Relaxed structures: Fm-3m Al(110) on I4/mmm Pr2O2Te(103)

10 cells of Al(110) on 3 of Pr2O2Te(103), with [3-3-2] along [3-1-1]; the film is strained by −0.1% and −2.5% in the plane and +1.3% along its normal. The learned potential PET-MAD placed the film on the substrate, for up to three pairs of terminations. DFT then relaxed up to 6 Å on each side of the interface, with the rest of the substrate held and the rest of the film rigid, and the same atoms of each slab alone.

The interface (Al90O42Pr42Te21), relaxed in r2SCAN+rVV10:
195
Lattice="2.0392 8.9149 0 -12.2352 0 0 0 0 46.08" pbc="T T F"
O -10.194 4.009 6.691
O -6.116 4.009 6.691
O -2.038 4.009 6.691
Pr -10.198 1.741 7.384
Pr -6.12 1.741 7.384
Pr -2.042 1.741 7.384
Pr -8.162 4.88 7.402
Pr -4.083 4.88 7.402
Pr -0.005 4.88 7.402
Te -10.202 7.85 7.374
Te -6.124 7.85 7.374
Te -2.046 7.85 7.374
O -8.157 2.65 8.138
O -4.079 2.65 8.138
O -0.001 2.65 8.138
O -10.195 1.31 9.651
O -6.117 1.31 9.651
O -2.038 1.31 9.651
Te -10.196 5.05 10.339
Te -6.117 5.05 10.339
Te -2.039 5.05 10.339
Pr -8.159 7.916 10.268
Pr -4.081 7.916 10.268
Pr -0.002 7.916 10.268
Pr -8.158 2.165 10.494
Pr -4.079 2.165 10.494
Pr -0.001 2.165 10.494
O -10.196 8.82 11.124
O -6.118 8.82 11.124
O -2.039 8.82 11.124
O -8.157 7.437 12.624
O -4.078 7.437 12.624
O 0 7.437 12.624
Pr -8.157 5.178 13.297
Pr -4.078 5.178 13.297
Pr 0 5.178 13.297
Te -10.196 2.28 13.366
Te -6.118 2.28 13.366
Te -2.039 2.28 13.366
Pr -10.196 8.296 13.435
Pr -6.118 8.296 13.435
Pr -2.039 8.296 13.435
O -10.196 6.038 14.107
O -6.118 6.038 14.107
O -2.039 6.038 14.107
O -8.157 4.638 15.591
O -4.078 4.638 15.591
O 0 4.638 15.591
Pr -8.157 2.38 16.263
Pr -4.078 2.38 16.263
Pr 0 2.38 16.263
Te -8.157 8.396 16.332
Te -4.078 8.396 16.332
Te 0 8.396 16.332
Pr -10.196 5.498 16.401
Pr -6.118 5.498 16.401
Pr -2.039 5.498 16.401
O -10.196 3.239 17.074
O -6.118 3.239 17.074
O -2.039 3.239 17.074
O -8.157 1.84 18.557
O -4.078 1.84 18.557
O 0 1.84 18.557
Pr -10.196 8.496 19.23
Pr -6.118 8.496 19.23
Pr -2.039 8.496 19.23
Te -8.157 5.597 19.299
Te -4.078 5.597 19.299
Te 0 5.597 19.299
Pr -10.196 2.699 19.368
Pr -6.118 2.699 19.368
Pr -2.039 2.699 19.368
O -10.196 0.44 20.041
O -6.118 0.44 20.041
O -2.039 0.44 20.041
O -10.209 7.927 21.511
O -6.12 7.933 21.507
O -2.033 7.933 21.51
Pr -10.207 5.671 22.208
Pr -6.119 5.677 22.215
Pr -2.027 5.683 22.239
Te -8.148 2.829 22.292
Te -0.01 2.795 22.32
Pr -8.163 8.795 22.325
Pr -4.079 8.832 22.334
Te -4.082 2.822 22.386
Pr -0.007 8.812 22.352
O -8.171 6.53 22.995
O 0.001 6.533 23.044
O -4.076 6.555 22.983
O -10.198 5.053 24.535
O -2.021 5.138 24.599
O -6.12 5.152 24.551
Te -4.072 0.036 25.119
Te -8.183 0.058 25.077
Pr -10.202 2.778 25.142
Te 2.014 8.847 25.131
Pr -6.13 2.927 25.348
Pr 0.06 6.003 25.347
Pr -8.148 6.063 25.299
Pr -4.064 6.224 25.285
Pr -2.197 2.941 25.376
O 0.001 3.396 26.106
O -8.212 3.724 26.109
O -4.18 4.054 26.222
Al -0.134 2.882 27.885
Al -8.507 3.63 27.913
Al -11.891 0.063 27.953
Al -7.985 0.852 28.04
Al -4.605 4.37 27.991
Al -1.537 8.008 28.085
Al -4.123 1.689 28.202
Al -9.325 6.296 28.233
Al -5.405 7.077 28.159
Al -0.998 5.433 28.307
Al -10.226 1.849 29.221
Al -1.819 0.934 29.321
Al -6.369 2.676 29.311
Al -2.482 3.527 29.435
Al -10.874 4.496 29.438
Al -7.001 5.336 29.416
Al -7.629 8.078 29.399
Al -3.756 8.895 29.438
Al -3.187 6.237 29.513
Al 0.727 7.212 29.465
Al -11.865 0.062 30.846
Al -8.027 0.93 30.842
Al -0.246 2.69 30.825
Al -8.637 3.565 30.817
Al -4.147 1.784 30.89
Al -4.777 4.439 30.863
Al -0.887 5.376 30.938
Al -9.239 6.271 30.896
Al -5.401 7.128 30.886
Al -1.49 8.045 30.887
Al -5.79 0.013 32.27
Al -1.895 0.916 32.261
Al -10.261 1.808 32.256
Al -6.402 2.679 32.253
Al -2.519 3.574 32.269
Al -10.871 4.473 32.263
Al -7.012 5.359 32.26
Al -3.138 6.25 32.286
Al 0.757 7.158 32.274
Al -7.611 8.049 32.26
Al -11.899 0.015 33.688
Al -8.025 0.906 33.688
Al -4.15 1.798 33.688
Al -0.276 2.689 33.688
Al -8.636 3.581 33.688
Al -4.762 4.472 33.688
Al -0.888 5.364 33.688
Al -9.248 6.255 33.688
Al -5.374 7.147 33.688
Al -1.499 8.038 33.688
Al -5.783 0.012 35.141
Al -1.908 0.903 35.141
Al -10.269 1.795 35.141
Al -6.394 2.686 35.141
Al -2.52 3.578 35.141
Al -10.881 4.469 35.141
Al -7.006 5.361 35.141
Al -3.132 6.252 35.141
Al 0.743 7.144 35.141
Al -7.618 8.035 35.141
Al -11.898 0.01 36.528
Al -8.023 0.901 36.528
Al -4.149 1.793 36.528
Al -0.274 2.684 36.528
Al -8.635 3.576 36.528
Al -4.761 4.468 36.528
Al -0.886 5.359 36.528
Al -9.247 6.25 36.528
Al -5.372 7.142 36.528
Al -1.498 8.033 36.528
Al -5.779 0.005 38.005
Al -1.904 0.897 38.005
Al -10.265 1.788 38.005
Al -6.39 2.68 38.005
Al -2.516 3.571 38.005
Al -10.876 4.463 38.005
Al -7.002 5.354 38.005
Al -3.127 6.246 38.005
Al 0.747 7.137 38.005
Al -7.614 8.029 38.005
Al -11.893 0.004 39.352
Al -8.019 0.896 39.352
Al -4.145 1.787 39.352
Al -0.27 2.679 39.352
Al -8.631 3.57 39.352
Al -4.756 4.462 39.352
Al -0.882 5.353 39.352
Al -9.243 6.245 39.352
Al -5.368 7.136 39.352
Al -1.494 8.027 39.352

The strained slab of Fm-3m Al(110) alone (Al90), relaxed in r2SCAN+rVV10:
90
Lattice="2.0392 8.9149 0 -12.2352 0 0 0 0 25.6" pbc="T T F"
Al -11.91 0.023 7.196
Al -8.036 0.914 7.195
Al -4.161 1.806 7.195
Al -0.287 2.697 7.195
Al -8.648 3.589 7.195
Al -4.773 4.48 7.195
Al -0.899 5.372 7.195
Al -9.259 6.263 7.195
Al -5.385 7.155 7.196
Al -1.51 8.046 7.195
Al -5.793 0.024 8.547
Al -1.918 0.915 8.547
Al -10.279 1.807 8.547
Al -6.404 2.698 8.547
Al -2.53 3.589 8.547
Al -10.891 4.481 8.547
Al -7.016 5.373 8.547
Al -3.142 6.264 8.546
Al 0.732 7.155 8.547
Al -7.628 8.047 8.547
Al -11.911 0.025 9.975
Al -8.036 0.916 9.975
Al -4.162 1.808 9.975
Al -0.287 2.699 9.975
Al -8.648 3.591 9.975
Al -4.774 4.482 9.975
Al -0.899 5.373 9.975
Al -9.26 6.265 9.975
Al -5.385 7.157 9.975
Al -1.511 8.048 9.975
Al -5.793 0.026 11.367
Al -1.919 0.918 11.367
Al -10.28 1.81 11.367
Al -6.405 2.701 11.367
Al -2.531 3.592 11.367
Al -10.891 4.484 11.367
Al -7.017 5.375 11.367
Al -3.143 6.267 11.367
Al 0.732 7.159 11.367
Al -7.629 8.05 11.367
Al -11.911 0.029 12.795
Al -8.037 0.92 12.795
Al -4.162 1.812 12.795
Al -0.288 2.703 12.795
Al -8.649 3.595 12.795
Al -4.774 4.486 12.795
Al -0.9 5.378 12.795
Al -9.261 6.269 12.795
Al -5.386 7.16 12.795
Al -1.512 8.052 12.795
Al -5.795 0.026 14.248
Al -1.92 0.917 14.248
Al -10.281 1.809 14.248
Al -6.407 2.7 14.248
Al -2.532 3.592 14.248
Al -10.893 4.483 14.248
Al -7.018 5.375 14.248
Al -3.144 6.266 14.248
Al 0.731 7.158 14.248
Al -7.63 8.049 14.248
Al -11.91 0.024 15.635
Al -8.035 0.915 15.635
Al -4.161 1.807 15.635
Al -0.286 2.698 15.635
Al -8.647 3.59 15.635
Al -4.773 4.481 15.635
Al -0.898 5.373 15.635
Al -9.259 6.264 15.635
Al -5.384 7.156 15.635
Al -1.51 8.047 15.635
Al -5.791 0.019 17.112
Al -1.916 0.911 17.112
Al -10.277 1.802 17.112
Al -6.402 2.694 17.112
Al -2.528 3.585 17.112
Al -10.889 4.477 17.112
Al -7.014 5.368 17.112
Al -3.14 6.26 17.112
Al 0.735 7.151 17.112
Al -7.626 8.043 17.112
Al -11.906 0.018 18.459
Al -8.031 0.909 18.459
Al -4.157 1.801 18.459
Al -0.282 2.692 18.459
Al -8.643 3.584 18.459
Al -4.769 4.476 18.459
Al -0.894 5.367 18.459
Al -9.255 6.258 18.459
Al -5.38 7.15 18.459
Al -1.506 8.041 18.459
